Relaxed surfaces of Si2La2Be31 (P-3)

Miller indices refer to the conventional cell with roughly a = 3.9 Å, c = 53.0 Å. A slab's termination, or an adsorbate's site, needn't be the most stable one. Unless it was free, the lattice is the bulk crystal's, which may come from another functional.

A (0001) slab with Be60 beyond the crystal's formula (Be122La4Si4), relaxed in r2SCAN:
130
Lattice="3.9228 0 0 -1.9614 3.3972 0 0 0 102.6573" pbc="T T F"
Be 1.308 0 7.838
Be -0.654 1.132 7.838
Be 1.308 2.265 7.838
Be 2.615 0 9.663
Be 0.654 1.132 9.663
Be -1.308 2.265 9.663
Be 1.308 0 11.463
Be -0.654 1.132 11.463
Be 1.308 2.265 11.463
Be 2.615 0 13.256
Be 0.654 1.132 13.256
Be -1.308 2.265 13.256
Be 1.308 0 15.042
Be -0.654 1.132 15.042
Be 1.308 2.265 15.042
Be 2.615 0 16.826
Be 0.654 1.132 16.826
Be -1.308 2.265 16.826
Be 1.308 0 18.61
Be -0.654 1.132 18.61
Be 1.308 2.265 18.61
Be 2.615 0 20.394
Be 0.654 1.132 20.394
Be -1.308 2.265 20.394
Be 1.308 0 22.176
Be -0.654 1.132 22.176
Be 1.308 2.265 22.176
Be 2.615 0 23.959
Be 0.654 1.132 23.959
Be -1.308 2.265 23.959
Be 1.308 0 25.742
Be -0.654 1.132 25.742
Be 1.308 2.265 25.742
Be 2.615 0 27.525
Be 0.654 1.132 27.525
Be -1.308 2.265 27.525
Be 1.308 0 29.307
Be -0.654 1.133 29.307
Be 1.308 2.265 29.307
Be 2.615 0 31.09
Be 0.654 1.133 31.09
Be -1.308 2.265 31.09
Be 1.308 0 32.873
Be -0.654 1.133 32.873
Be 1.307 2.265 32.873
Be 2.615 0 34.658
Be 0.654 1.133 34.658
Be -1.307 2.265 34.658
Be 1.308 0 36.443
Be -0.654 1.133 36.443
Be 1.307 2.264 36.443
Be 2.614 0 38.235
Be 0.654 1.133 38.235
Be -1.307 2.264 38.235
Be 1.311 0 40.035
Be -0.655 1.135 40.035
Be 1.306 2.262 40.035
Be 2.607 0 41.868
Be 0.658 1.14 41.868
Be -1.303 2.258 41.868
La 0 0 44.674
Si 1.961 1.132 46.804
Be 0 2.265 46.764
La 0 0 49.051
Si 0 2.265 51.197
Si 1.961 1.132 51.461
La 0 0 53.606
Be 1.961 1.132 55.894
Si 0 2.265 55.853
La 0 0 57.984
Be 1.316 0 60.789
Be -0.658 1.14 60.789
Be 1.304 2.257 60.789
Be 2.612 0 62.622
Be 0.655 1.135 62.622
Be -1.306 2.262 62.622
Be 1.308 0 64.423
Be -0.654 1.133 64.423
Be 1.307 2.264 64.423
Be 2.615 0 66.215
Be 0.654 1.133 66.215
Be -1.307 2.264 66.215
Be 1.308 0 68
Be -0.654 1.133 68
Be 1.307 2.265 68
Be 2.615 0 69.784
Be 0.654 1.133 69.784
Be -1.307 2.265 69.784
Be 1.308 0 71.567
Be -0.654 1.133 71.567
Be 1.308 2.265 71.567
Be 2.615 0 73.35
Be 0.654 1.133 73.35
Be -1.308 2.265 73.35
Be 1.308 0 75.133
Be -0.654 1.132 75.133
Be 1.308 2.265 75.133
Be 2.615 0 76.915
Be 0.654 1.132 76.915
Be -1.308 2.265 76.915
Be 1.308 0 78.698
Be -0.654 1.132 78.698
Be 1.308 2.265 78.698
Be 2.615 0 80.481
Be 0.654 1.132 80.481
Be -1.308 2.265 80.481
Be 1.308 0 82.264
Be -0.654 1.132 82.264
Be 1.308 2.265 82.264
Be 2.615 0 84.047
Be 0.654 1.132 84.047
Be -1.308 2.265 84.047
Be 1.308 0 85.831
Be -0.654 1.132 85.831
Be 1.308 2.265 85.831
Be 2.615 0 87.616
Be 0.654 1.132 87.616
Be -1.308 2.265 87.616
Be 1.308 0 89.401
Be -0.654 1.132 89.401
Be 1.308 2.265 89.401
Be 2.615 0 91.194
Be 0.654 1.132 91.194
Be -1.308 2.265 91.194
Be 1.308 0 92.994
Be -0.654 1.132 92.994
Be 1.308 2.265 92.994
Be 2.615 0 94.82
Be 0.654 1.132 94.82
Be -1.308 2.265 94.82

A (0001) slab with Be54 beyond the crystal's formula (Be116La4Si4), relaxed in r2SCAN:
124
Lattice="3.9228 0 0 -1.9614 3.3972 0 0 0 98.9897" pbc="T T F"
Be 2.615 0 7.791
Be 0.654 1.132 7.791
Be -1.308 2.265 7.791
Be 1.308 0 9.617
Be -0.654 1.132 9.617
Be 1.308 2.265 9.617
Be 2.615 0 11.417
Be 0.654 1.132 11.417
Be -1.308 2.265 11.417
Be 1.308 0 13.21
Be -0.654 1.132 13.21
Be 1.308 2.265 13.21
Be 2.615 0 14.995
Be 0.654 1.132 14.995
Be -1.308 2.265 14.995
Be 1.308 0 16.779
Be -0.654 1.132 16.779
Be 1.308 2.265 16.779
Be 2.615 0 18.563
Be 0.654 1.132 18.563
Be -1.308 2.265 18.563
Be 1.308 0 20.346
Be -0.654 1.132 20.346
Be 1.308 2.265 20.346
Be 2.615 0 22.129
Be 0.654 1.132 22.129
Be -1.308 2.265 22.129
Be 1.308 0 23.911
Be -0.654 1.132 23.911
Be 1.308 2.265 23.911
Be 2.615 0 25.694
Be 0.654 1.132 25.694
Be -1.308 2.265 25.694
Be 1.308 0 27.476
Be -0.654 1.132 27.476
Be 1.308 2.265 27.476
Be 2.615 0 29.259
Be 0.654 1.132 29.259
Be -1.308 2.265 29.259
Be 1.308 0 31.042
Be -0.654 1.133 31.042
Be 1.307 2.265 31.042
Be 2.615 0 32.826
Be 0.654 1.133 32.826
Be -1.307 2.265 32.826
Be 1.308 0 34.611
Be -0.654 1.133 34.611
Be 1.307 2.264 34.611
Be 2.614 0 36.403
Be 0.654 1.133 36.403
Be -1.307 2.264 36.403
Be 1.311 0 38.203
Be -0.655 1.135 38.203
Be 1.306 2.262 38.203
Be 2.607 0 40.036
Be 0.658 1.14 40.036
Be -1.303 2.258 40.036
La 0 0 42.841
Be 0 2.265 44.931
Si 1.961 1.132 44.971
La 0 0 47.218
Si 0 2.265 49.363
Si 1.961 1.132 49.627
La 0 0 51.772
Si 0 2.265 54.019
Be 1.961 1.132 54.059
La 0 0 56.148
Be 1.316 0 58.954
Be -0.658 1.14 58.954
Be 1.304 2.257 58.954
Be 2.612 0 60.787
Be 0.655 1.135 60.787
Be -1.306 2.262 60.787
Be 1.308 0 62.587
Be -0.654 1.133 62.587
Be 1.307 2.264 62.587
Be 2.615 0 64.379
Be 0.654 1.133 64.379
Be -1.307 2.264 64.379
Be 1.308 0 66.164
Be -0.654 1.133 66.164
Be 1.307 2.265 66.164
Be 2.615 0 67.948
Be 0.654 1.133 67.948
Be -1.308 2.265 67.948
Be 1.308 0 69.731
Be -0.654 1.132 69.731
Be 1.308 2.265 69.731
Be 2.615 0 71.514
Be 0.654 1.132 71.514
Be -1.308 2.265 71.514
Be 1.308 0 73.296
Be -0.654 1.132 73.296
Be 1.308 2.265 73.296
Be 2.615 0 75.078
Be 0.654 1.132 75.078
Be -1.308 2.265 75.078
Be 1.308 0 76.861
Be -0.654 1.132 76.861
Be 1.308 2.265 76.861
Be 2.615 0 78.644
Be 0.654 1.132 78.644
Be -1.308 2.265 78.644
Be 1.308 0 80.427
Be -0.654 1.132 80.427
Be 1.308 2.265 80.427
Be 2.615 0 82.21
Be 0.654 1.132 82.21
Be -1.308 2.265 82.21
Be 1.308 0 83.995
Be -0.654 1.132 83.995
Be 1.308 2.265 83.995
Be 2.615 0 85.78
Be 0.654 1.132 85.78
Be -1.308 2.265 85.78
Be 1.308 0 87.573
Be -0.654 1.132 87.573
Be 1.308 2.265 87.573
Be 2.615 0 89.372
Be 0.654 1.132 89.372
Be -1.308 2.265 89.372
Be 1.308 0 91.199
Be -0.654 1.132 91.199
Be 1.308 2.265 91.199

A (0001) slab with Be48 beyond the crystal's formula (Be110La4Si4), relaxed in r2SCAN:
118
Lattice="3.9228 0 0 -1.9614 3.3972 0 0 0 95.3872" pbc="T T F"
Be 1.308 0 7.774
Be -0.654 1.132 7.774
Be 1.308 2.265 7.774
Be 2.615 0 9.6
Be 0.654 1.132 9.6
Be -1.308 2.265 9.6
Be 1.308 0 11.4
Be -0.654 1.132 11.4
Be 1.308 2.265 11.4
Be 2.615 0 13.192
Be 0.654 1.132 13.192
Be -1.308 2.265 13.192
Be 1.308 0 14.978
Be -0.654 1.132 14.978
Be 1.308 2.265 14.978
Be 2.615 0 16.762
Be 0.654 1.132 16.762
Be -1.308 2.265 16.762
Be 1.308 0 18.546
Be -0.654 1.132 18.546
Be 1.308 2.265 18.546
Be 2.615 0 20.329
Be 0.654 1.132 20.329
Be -1.308 2.265 20.329
Be 1.308 0 22.111
Be -0.654 1.132 22.111
Be 1.308 2.265 22.111
Be 2.615 0 23.894
Be 0.654 1.132 23.894
Be -1.308 2.265 23.894
Be 1.308 0 25.676
Be -0.654 1.132 25.676
Be 1.308 2.265 25.676
Be 2.615 0 27.459
Be 0.654 1.132 27.459
Be -1.308 2.265 27.459
Be 1.308 0 29.242
Be -0.654 1.133 29.242
Be 1.307 2.265 29.242
Be 2.615 0 31.026
Be 0.654 1.133 31.026
Be -1.307 2.265 31.026
Be 1.308 0 32.811
Be -0.654 1.133 32.811
Be 1.307 2.264 32.811
Be 2.614 0 34.602
Be 0.654 1.133 34.602
Be -1.307 2.264 34.602
Be 1.311 0 36.402
Be -0.655 1.135 36.402
Be 1.306 2.262 36.402
Be 2.607 0 38.235
Be 0.658 1.14 38.235
Be -1.303 2.258 38.235
La 0 0 41.041
Be 0 2.265 43.13
Si 1.961 1.132 43.17
La 0 0 45.417
Si 0 2.265 47.561
Si 1.961 1.132 47.826
La 0 0 49.97
Si 0 2.265 52.217
Be 1.961 1.132 52.258
La 0 0 54.347
Be 1.316 0 57.152
Be -0.658 1.14 57.152
Be 1.304 2.257 57.152
Be 2.612 0 58.985
Be 0.655 1.135 58.985
Be -1.306 2.262 58.985
Be 1.308 0 60.785
Be -0.654 1.133 60.785
Be 1.307 2.264 60.785
Be 2.615 0 62.577
Be 0.654 1.133 62.577
Be -1.307 2.264 62.577
Be 1.308 0 64.361
Be -0.654 1.133 64.361
Be 1.307 2.265 64.361
Be 2.615 0 66.145
Be 0.654 1.133 66.145
Be -1.307 2.265 66.145
Be 1.308 0 67.928
Be -0.654 1.132 67.928
Be 1.308 2.265 67.928
Be 2.615 0 69.711
Be 0.654 1.132 69.711
Be -1.308 2.265 69.711
Be 1.308 0 71.493
Be -0.654 1.132 71.493
Be 1.308 2.265 71.493
Be 2.615 0 73.276
Be 0.654 1.132 73.276
Be -1.308 2.265 73.276
Be 1.308 0 75.058
Be -0.654 1.132 75.058
Be 1.308 2.265 75.058
Be 2.615 0 76.842
Be 0.654 1.132 76.842
Be -1.308 2.265 76.842
Be 1.308 0 78.625
Be -0.654 1.132 78.625
Be 1.308 2.265 78.625
Be 2.615 0 80.409
Be 0.654 1.132 80.409
Be -1.308 2.265 80.409
Be 1.308 0 82.195
Be -0.654 1.132 82.195
Be 1.308 2.265 82.195
Be 2.615 0 83.988
Be 0.654 1.132 83.988
Be -1.308 2.265 83.988
Be 1.308 0 85.787
Be -0.654 1.132 85.787
Be 1.308 2.265 85.787
Be 2.615 0 87.613
Be 0.654 1.132 87.613
Be -1.308 2.265 87.613

A (0001) slab with Be2La4Si4 beyond the crystal's formula (Be64La8Si8), relaxed in r2SCAN:
80
Lattice="3.9228 0 0 -1.9614 3.3972 0 0 0 81.9355" pbc="T T F"
La 0 0 7.855
Be 0 2.265 9.883
Si 1.961 1.132 9.971
La 0 0 12.206
Si 0 2.265 14.356
Si 1.961 1.132 14.608
La 0 0 16.757
Be 1.961 1.132 19.045
Si 0 2.265 19.006
La 0 0 21.137
Be 1.316 0 23.947
Be -0.658 1.139 23.947
Be 1.304 2.258 23.947
Be 2.612 0 25.781
Be 0.655 1.135 25.781
Be -1.306 2.262 25.781
Be 1.308 0 27.581
Be -0.654 1.133 27.581
Be 1.307 2.264 27.581
Be 2.615 0 29.374
Be 0.654 1.133 29.374
Be -1.307 2.264 29.374
Be 1.308 0 31.159
Be -0.654 1.132 31.159
Be 1.308 2.265 31.159
Be 2.615 0 32.944
Be 0.654 1.132 32.944
Be -1.308 2.265 32.944
Be 1.308 0 34.727
Be -0.654 1.132 34.727
Be 1.308 2.265 34.727
Be 2.615 0 36.51
Be 0.654 1.132 36.51
Be -1.308 2.265 36.51
Be 1.308 0 38.293
Be -0.654 1.132 38.293
Be 1.308 2.265 38.293
Be 2.615 0 40.076
Be 0.654 1.132 40.076
Be -1.308 2.265 40.076
Be 1.308 0 41.859
Be -0.654 1.132 41.859
Be 1.308 2.265 41.859
Be 2.615 0 43.642
Be 0.654 1.132 43.642
Be -1.308 2.265 43.642
Be 1.308 0 45.425
Be -0.654 1.132 45.425
Be 1.308 2.265 45.425
Be 2.615 0 47.209
Be 0.654 1.132 47.209
Be -1.308 2.265 47.209
Be 1.308 0 48.992
Be -0.654 1.132 48.992
Be 1.308 2.265 48.992
Be 2.615 0 50.776
Be 0.654 1.133 50.776
Be -1.308 2.265 50.776
Be 1.308 0 52.562
Be -0.654 1.133 52.562
Be 1.307 2.265 52.562
Be 2.614 0 54.354
Be 0.654 1.133 54.354
Be -1.307 2.264 54.354
Be 1.311 0 56.155
Be -0.655 1.135 56.155
Be 1.306 2.262 56.155
Be 2.607 0 57.988
Be 0.658 1.14 57.988
Be -1.303 2.258 57.988
La 0 0 60.798
Si 1.961 1.132 62.93
Be 0 2.265 62.89
La 0 0 65.178
Si 0 2.265 67.328
Si 1.961 1.132 67.58
La 0 0 69.729
Si 0 2.265 71.965
Be 1.961 1.132 72.053
La 0 0 74.08

A (0001) slab with Be42 beyond the crystal's formula (Be104La4Si4), relaxed in r2SCAN:
112
Lattice="3.9228 0 0 -1.9614 3.3972 0 0 0 91.8026" pbc="T T F"
Be 2.615 0 7.78
Be 0.654 1.132 7.78
Be -1.308 2.265 7.78
Be 1.308 0 9.603
Be -0.654 1.132 9.603
Be 1.308 2.265 9.603
Be 2.615 0 11.404
Be 0.654 1.132 11.404
Be -1.308 2.265 11.404
Be 1.308 0 13.197
Be -0.654 1.132 13.197
Be 1.308 2.265 13.197
Be 2.615 0 14.983
Be 0.654 1.132 14.983
Be -1.308 2.265 14.983
Be 1.308 0 16.769
Be -0.654 1.132 16.769
Be 1.308 2.265 16.769
Be 2.615 0 18.552
Be 0.654 1.132 18.552
Be -1.308 2.265 18.552
Be 1.308 0 20.335
Be -0.654 1.132 20.335
Be 1.308 2.265 20.335
Be 2.615 0 22.117
Be 0.654 1.132 22.117
Be -1.308 2.265 22.117
Be 1.308 0 23.899
Be -0.654 1.132 23.899
Be 1.308 2.265 23.899
Be 2.615 0 25.681
Be 0.654 1.132 25.681
Be -1.308 2.265 25.681
Be 1.308 0 27.464
Be -0.654 1.133 27.464
Be 1.307 2.265 27.464
Be 2.615 0 29.247
Be 0.654 1.133 29.247
Be -1.307 2.265 29.247
Be 1.308 0 31.031
Be -0.654 1.133 31.031
Be 1.307 2.264 31.031
Be 2.614 0 32.822
Be 0.654 1.133 32.822
Be -1.307 2.264 32.822
Be 1.311 0 34.62
Be -0.655 1.135 34.62
Be 1.306 2.262 34.62
Be 2.606 0 36.452
Be 0.658 1.14 36.452
Be -1.303 2.257 36.452
La 0 0 39.255
Be 0 2.265 41.34
Si 1.961 1.132 41.381
La 0 0 43.626
Si 0 2.265 45.766
Si 1.961 1.132 46.037
La 0 0 48.177
Si 0 2.265 50.421
Be 1.961 1.132 50.463
La 0 0 52.548
Be 1.317 0 55.35
Be -0.659 1.14 55.35
Be 1.303 2.257 55.35
Be 2.612 0 57.182
Be 0.655 1.135 57.182
Be -1.306 2.262 57.182
Be 1.308 0 58.981
Be -0.654 1.133 58.981
Be 1.307 2.264 58.981
Be 2.615 0 60.772
Be 0.654 1.133 60.772
Be -1.307 2.264 60.772
Be 1.308 0 62.556
Be -0.654 1.133 62.556
Be 1.307 2.265 62.556
Be 2.615 0 64.339
Be 0.654 1.133 64.339
Be -1.307 2.265 64.339
Be 1.308 0 66.121
Be -0.654 1.132 66.121
Be 1.308 2.265 66.121
Be 2.615 0 67.903
Be 0.654 1.132 67.903
Be -1.308 2.265 67.903
Be 1.308 0 69.685
Be -0.654 1.132 69.685
Be 1.308 2.265 69.685
Be 2.615 0 71.467
Be 0.654 1.132 71.467
Be -1.308 2.265 71.467
Be 1.308 0 73.25
Be -0.654 1.132 73.25
Be 1.308 2.265 73.25
Be 2.615 0 75.034
Be 0.654 1.132 75.034
Be -1.308 2.265 75.034
Be 1.308 0 76.819
Be -0.654 1.132 76.819
Be 1.308 2.265 76.819
Be 2.615 0 78.605
Be 0.654 1.132 78.605
Be -1.308 2.265 78.605
Be 1.308 0 80.399
Be -0.654 1.132 80.399
Be 1.308 2.265 80.399
Be 2.615 0 82.199
Be 0.654 1.132 82.199
Be -1.308 2.265 82.199
Be 1.307 0 84.022
Be -0.654 1.132 84.022
Be 1.308 2.265 84.022

A (0001) slab with Be2La2Si4 beyond the crystal's formula (Be64La6Si8), relaxed in r2SCAN:
78
Lattice="3.9228 0 0 -1.9614 3.3972 0 0 0 77.7521" pbc="T T F"
Be 0 2.265 7.832
Si 1.961 1.132 7.979
La 0 0 9.944
Si 0 2.265 12.129
Si 1.961 1.132 12.549
La 0 0 14.678
Si 0 2.265 16.915
Be 1.961 1.132 16.955
La 0 0 19.044
Be 1.316 0 21.857
Be -0.658 1.139 21.857
Be 1.304 2.258 21.857
Be 2.612 0 23.69
Be 0.655 1.135 23.69
Be -1.306 2.262 23.69
Be 1.308 0 25.491
Be -0.654 1.133 25.491
Be 1.307 2.264 25.491
Be 2.615 0 27.283
Be 0.654 1.133 27.283
Be -1.307 2.265 27.283
Be 1.308 0 29.068
Be -0.654 1.132 29.068
Be 1.308 2.265 29.068
Be 2.615 0 30.853
Be 0.654 1.132 30.853
Be -1.308 2.265 30.853
Be 1.308 0 32.636
Be -0.654 1.132 32.636
Be 1.308 2.265 32.636
Be 2.615 0 34.419
Be 0.654 1.132 34.419
Be -1.308 2.265 34.419
Be 1.308 0 36.202
Be -0.654 1.132 36.202
Be 1.308 2.265 36.202
Be 2.615 0 37.985
Be 0.654 1.132 37.985
Be -1.308 2.265 37.985
Be 1.308 0 39.767
Be -0.654 1.132 39.767
Be 1.308 2.265 39.767
Be 2.615 0 41.551
Be 0.654 1.132 41.551
Be -1.308 2.265 41.551
Be 1.308 0 43.333
Be -0.654 1.132 43.333
Be 1.308 2.265 43.333
Be 2.615 0 45.116
Be 0.654 1.132 45.116
Be -1.308 2.265 45.116
Be 1.308 0 46.899
Be -0.654 1.132 46.899
Be 1.308 2.265 46.899
Be 2.615 0 48.684
Be 0.654 1.133 48.684
Be -1.308 2.265 48.684
Be 1.308 0 50.469
Be -0.654 1.133 50.469
Be 1.307 2.265 50.469
Be 2.614 0 52.261
Be 0.654 1.133 52.261
Be -1.307 2.264 52.261
Be 1.31 0 54.062
Be -0.655 1.135 54.062
Be 1.306 2.262 54.062
Be 2.607 0 55.895
Be 0.658 1.139 55.895
Be -1.303 2.258 55.895
La 0 0 58.708
Si 1.961 1.132 60.837
Be 0 2.265 60.797
La 0 0 63.074
Si 0 2.265 65.203
Si 1.961 1.132 65.624
La 0 0 67.808
Si 0 2.265 69.773
Be 1.961 1.132 69.92

A (0001) slab with Be40Si2 beyond the crystal's formula (Be102La4Si6), relaxed in r2SCAN:
112
Lattice="3.9228 0 0 -1.9614 3.3972 0 0 0 91.8026" pbc="T T F"
Si 1.916 3.393 7.568
Be 1.916 1.128 7.808
Be -0.045 2.26 7.808
Be 0.609 1.129 9.641
Be 2.571 2.26 9.641
Be 0.607 3.393 9.641
Be 1.917 1.128 11.449
Be -0.045 2.261 11.449
Be 1.917 3.393 11.431
Be 0.61 1.13 13.23
Be 2.571 2.259 13.23
Be 0.608 3.393 13.23
Be 1.917 1.128 15.014
Be -0.044 2.261 15.014
Be 1.917 3.393 15.008
Be 0.61 1.129 16.795
Be 2.572 2.26 16.795
Be 0.609 3.393 16.795
Be 1.918 1.128 18.578
Be -0.044 2.261 18.578
Be 1.918 3.393 18.576
Be 0.611 1.129 20.359
Be 2.572 2.261 20.359
Be 0.61 3.393 20.358
Be 1.919 1.128 22.141
Be -0.043 2.261 22.141
Be 1.918 3.393 22.141
Be 0.611 1.129 23.923
Be 2.573 2.261 23.923
Be 0.611 3.393 23.923
Be 1.919 1.128 25.705
Be -0.042 2.261 25.705
Be 1.919 3.393 25.706
Be 0.612 1.129 27.488
Be 2.574 2.261 27.488
Be 0.612 3.393 27.488
Be 1.92 1.129 29.272
Be -0.041 2.261 29.271
Be 1.92 3.393 29.272
Be 0.613 1.128 31.056
Be 2.575 2.261 31.056
Be 0.614 3.393 31.056
Be 1.922 1.129 32.849
Be -0.04 2.261 32.848
Be 1.922 3.393 32.848
Be 0.624 1.145 34.649
Be 2.586 2.245 34.649
Be 0.597 3.393 34.649
Be 1.923 3.394 36.364
Be 1.924 1.129 36.562
Be -0.037 2.261 36.559
La 1.951 3.396 39.224
Be -0.007 2.264 41.341
Si 1.954 1.132 41.375
La 1.958 3.397 43.613
Si 0 2.265 45.761
Si 1.961 1.132 46.042
La 0.003 0 48.189
Si 0.007 2.266 50.428
Be 1.968 1.133 50.462
La 0.01 0.001 52.578
Be 1.999 1.136 55.243
Be 0.037 2.268 55.24
Be 0.038 0.004 55.438
Be 1.365 0.004 57.154
Be -0.625 1.152 57.154
Be 1.337 2.252 57.154
Be 0.04 0.004 58.955
Be 2.001 1.136 58.955
Be 0.04 2.269 58.954
Be 1.348 0.004 60.747
Be -0.613 1.136 60.746
Be 1.348 2.269 60.746
Be 0.041 0.004 62.531
Be 2.002 1.136 62.531
Be 0.041 2.269 62.531
Be 1.349 0.004 64.315
Be -0.612 1.136 64.315
Be 1.349 2.269 64.315
Be 0.042 0.004 66.097
Be 2.003 1.136 66.098
Be 0.042 2.269 66.097
Be 1.35 0.004 67.88
Be -0.611 1.136 67.88
Be 1.35 2.269 67.88
Be 0.043 0.004 69.662
Be 2.004 1.136 69.661
Be 0.043 2.269 69.661
Be 1.351 0.004 71.444
Be -0.611 1.137 71.444
Be 1.351 2.269 71.444
Be 0.044 0.004 73.227
Be 2.005 1.136 73.225
Be 0.044 2.269 73.225
Be 1.352 0.004 75.008
Be -0.61 1.137 75.008
Be 1.351 2.268 75.008
Be 0.044 0.004 76.794
Be 2.006 1.136 76.788
Be 0.044 2.269 76.788
Be 1.354 0.004 78.573
Be -0.61 1.138 78.573
Be 1.351 2.268 78.573
Be 0.045 0.004 80.371
Be 2.006 1.137 80.354
Be 0.045 2.269 80.354
Be 1.354 0.004 82.161
Be -0.609 1.138 82.161
Be 1.352 2.268 82.161
Be 2.007 1.137 83.994
Be 0.045 2.269 83.994
Si 0.046 0.004 84.234

A (0001) slab with Be46Si2 beyond the crystal's formula (Be108La4Si6), relaxed in r2SCAN:
118
Lattice="3.9228 0 0 -1.9614 3.3972 0 0 0 95.3872" pbc="T T F"
Si -1.295 2.322 7.574
Be 2.628 0.057 7.815
Be 0.667 1.19 7.815
Be 0.012 0.058 9.648
Be 1.973 1.188 9.648
Be 0.014 2.321 9.648
Be -1.295 2.321 11.438
Be 2.628 0.056 11.456
Be 0.666 1.189 11.456
Be 0.012 0.057 13.237
Be 1.973 1.187 13.237
Be 0.014 2.321 13.237
Be 2.627 0.055 15.021
Be 0.666 1.188 15.021
Be -1.295 2.32 15.015
Be 0.012 0.055 16.802
Be 1.973 1.187 16.802
Be 0.013 2.32 16.802
Be 2.627 0.054 18.585
Be 0.666 1.187 18.585
Be -1.296 2.319 18.582
Be 0.012 0.054 20.366
Be 1.973 1.186 20.365
Be 0.012 2.318 20.365
Be 2.627 0.053 22.148
Be 0.665 1.185 22.148
Be -1.296 2.317 22.147
Be 0.011 0.052 23.931
Be 1.973 1.184 23.93
Be 0.011 2.317 23.93
Be 2.626 0.051 25.712
Be 0.665 1.184 25.712
Be -1.296 2.316 25.712
Be 0.011 0.05 27.495
Be 1.972 1.183 27.494
Be 0.011 2.315 27.494
Be 2.626 0.049 29.278
Be 0.665 1.182 29.277
Be -1.297 2.314 29.277
Be 0.01 0.048 31.062
Be 1.972 1.181 31.061
Be 0.01 2.313 31.061
Be 2.626 0.047 32.846
Be 0.664 1.179 32.846
Be -1.297 2.312 32.846
Be 0.01 0.046 34.638
Be 1.971 1.178 34.639
Be 0.01 2.311 34.638
Be 2.606 0.045 36.44
Be 0.672 1.194 36.439
Be -1.288 2.293 36.44
Be 0.009 0.044 38.154
Be 0.009 2.308 38.35
Be 1.97 1.176 38.353
La 0.002 0.013 41.015
Be 0.002 2.274 43.132
Si 1.963 1.141 43.166
La 0.001 0.004 45.404
Si 0 2.265 47.552
Si 1.961 1.132 47.836
La 1.96 3.393 49.983
Si -0.002 2.256 52.221
Be 1.96 1.123 52.255
La 1.959 3.384 54.372
Be 1.952 1.089 57.038
Be -0.009 2.222 57.035
Be 1.952 3.353 57.233
Be 3.25 1.104 58.948
Be 1.289 2.204 58.948
Be -0.644 3.353 58.948
Be 1.952 1.087 60.749
Be -0.01 2.219 60.749
Be 1.951 3.351 60.749
Be 3.259 1.085 62.541
Be 1.297 2.218 62.541
Be -0.664 3.35 62.541
Be 1.951 1.084 64.326
Be -0.011 2.217 64.326
Be 1.951 3.349 64.326
Be 3.258 1.083 66.11
Be 1.297 2.215 66.11
Be -0.664 3.348 66.11
Be 1.95 1.082 67.893
Be -0.011 2.215 67.893
Be 1.95 3.347 67.892
Be 3.258 1.081 69.676
Be 1.296 2.214 69.675
Be -0.665 3.346 69.675
Be 1.95 1.08 71.457
Be -0.011 2.213 71.457
Be 1.95 3.345 71.457
Be 3.257 1.08 73.24
Be 1.296 2.212 73.239
Be -0.665 3.344 73.239
Be 1.949 1.079 75.022
Be -0.012 2.211 75.022
Be 1.95 3.344 75.021
Be 3.257 1.078 76.805
Be 1.296 2.21 76.802
Be -0.666 3.343 76.802
Be 1.949 1.078 78.585
Be -0.012 2.21 78.585
Be 1.949 3.342 78.585
Be 3.257 1.077 80.372
Be 1.295 2.209 80.366
Be -0.666 3.342 80.366
Be 1.948 1.077 82.15
Be -0.012 2.21 82.15
Be 1.95 3.34 82.15
Be 3.256 1.076 83.949
Be 1.295 2.208 83.931
Be -0.666 3.341 83.931
Be 1.947 1.076 85.739
Be -0.012 2.209 85.739
Be 1.949 3.339 85.739
Be 1.295 2.208 87.572
Be -0.666 3.34 87.572
Si 3.256 1.075 87.813
